Relaxed surfaces of BiRhPd5Mg5 (P4/nmm)

Miller indices refer to the conventional cell with roughly a = 4.5 Å, c = 19.0 Å. A slab's termination, or an adsorbate's site, needn't be the most stable one. Unless it was free, the lattice is the bulk crystal's, which may come from another functional.

A (001) slab (2 Bi, 10 Mg, 10 Pd and 2 Rh atoms), relaxed in RPBE:
24
Lattice="4.6483 0 0 0 4.6483 0 0 0 33.8301" pbc="T T F"
Bi 2.324 2.324 7.516
Pd 2.324 0 9.088
Rh 0 2.324 9.053
Mg 0 0 10.512
Mg 2.324 2.324 10.673
Pd 2.324 0 12.216
Pd 0 2.324 12.196
Mg 0 0 13.748
Mg 2.324 2.324 13.786
Pd 2.324 0 15.348
Pd 0 2.324 15.343
Mg 0 0 16.905
Mg 2.324 2.324 16.925
Pd 2.324 0 18.487
Pd 0 2.324 18.482
Mg 0 0 20.044
Mg 2.324 2.324 20.082
Pd 2.324 0 21.635
Pd 0 2.324 21.614
Mg 0 0 23.157
Mg 2.324 2.324 23.318
Pd 0 2.324 24.742
Rh 2.324 0 24.777
Bi 0 0 26.314

A (001) slab with H added as an adsorbate (4 Bi, 1 H, 20 Mg, 20 Pd and 4 Rh atoms), relaxed in RPBE with the first 42 atoms held:
49
Lattice="4.6483 4.6483 0 -4.6483 4.6483 0 0 0 33.8301" pbc="T T F"
Bi -2.324 2.324 6.266
Bi 2.324 2.324 6.266
Rh 0 2.324 7.803
Pd -2.324 4.648 7.838
Pd 2.324 4.648 7.838
Rh 0 6.972 7.803
Mg 0 0 9.262
Mg 0 4.648 9.262
Mg -2.324 2.324 9.423
Mg 2.324 2.324 9.423
Pd 0 2.324 10.946
Pd 0 6.972 10.946
Pd -2.324 4.648 10.966
Pd 2.324 4.648 10.966
Mg 0 0 12.498
Mg -2.324 2.324 12.536
Mg 2.324 2.324 12.536
Mg 0 4.648 12.498
Pd 0 2.324 14.093
Pd -2.324 4.648 14.098
Pd 2.324 4.648 14.098
Pd 0 6.972 14.093
Mg 0 0 15.655
Mg -2.324 2.324 15.675
Mg 2.324 2.324 15.675
Mg 0 4.648 15.655
Pd 0 2.324 17.232
Pd -2.324 4.648 17.237
Pd 2.324 4.648 17.237
Pd 0 6.972 17.232
Mg 0 0 18.794
Mg -2.324 2.324 18.832
Mg 2.324 2.324 18.832
Mg 0 4.648 18.794
Pd 0 2.324 20.364
Pd -2.324 4.648 20.385
Pd 2.324 4.648 20.385
Pd 0 6.972 20.364
Mg 0 0 21.907
Mg 0 4.648 21.907
Mg -2.324 2.324 22.068
Mg 2.324 2.324 22.068
Rh -2.299 4.684 23.509
Pd -0.03 6.955 23.474
Pd -0.027 2.302 23.552
Rh 2.357 4.711 23.629
H 2.946 6.224 24.038
Bi -4.524 4.551 25.127
Bi -0.018 4.659 25.096

A (001) slab with H added as an adsorbate (4 Bi, 1 H, 20 Mg, 20 Pd and 4 Rh atoms), relaxed in RPBE with the first 42 atoms held:
49
Lattice="4.6483 4.6483 0 -4.6483 4.6483 0 0 0 33.8301" pbc="T T F"
Bi -2.324 2.324 6.266
Bi 2.324 2.324 6.266
Rh 0 2.324 7.803
Pd -2.324 4.648 7.838
Pd 2.324 4.648 7.838
Rh 0 6.972 7.803
Mg 0 0 9.262
Mg 0 4.648 9.262
Mg -2.324 2.324 9.423
Mg 2.324 2.324 9.423
Pd 0 2.324 10.946
Pd 0 6.972 10.946
Pd -2.324 4.648 10.966
Pd 2.324 4.648 10.966
Mg 0 0 12.498
Mg -2.324 2.324 12.536
Mg 2.324 2.324 12.536
Mg 0 4.648 12.498
Pd 0 2.324 14.093
Pd -2.324 4.648 14.098
Pd 2.324 4.648 14.098
Pd 0 6.972 14.093
Mg 0 0 15.655
Mg -2.324 2.324 15.675
Mg 2.324 2.324 15.675
Mg 0 4.648 15.655
Pd 0 2.324 17.232
Pd -2.324 4.648 17.237
Pd 2.324 4.648 17.237
Pd 0 6.972 17.232
Mg 0 0 18.794
Mg -2.324 2.324 18.832
Mg 2.324 2.324 18.832
Mg 0 4.648 18.794
Pd 0 2.324 20.364
Pd -2.324 4.648 20.385
Pd 2.324 4.648 20.385
Pd 0 6.972 20.364
Mg 0 0 21.907
Mg 0 4.648 21.907
Mg -2.324 2.324 22.068
Mg 2.324 2.324 22.068
Pd -0.003 2.325 23.502
Rh -2.324 4.645 23.54
Rh 2.324 4.649 23.462
Pd 0.003 6.973 23.502
H -2.324 4.637 25.145
Bi 0.115 4.649 25.099
Bi 4.534 4.649 25.099
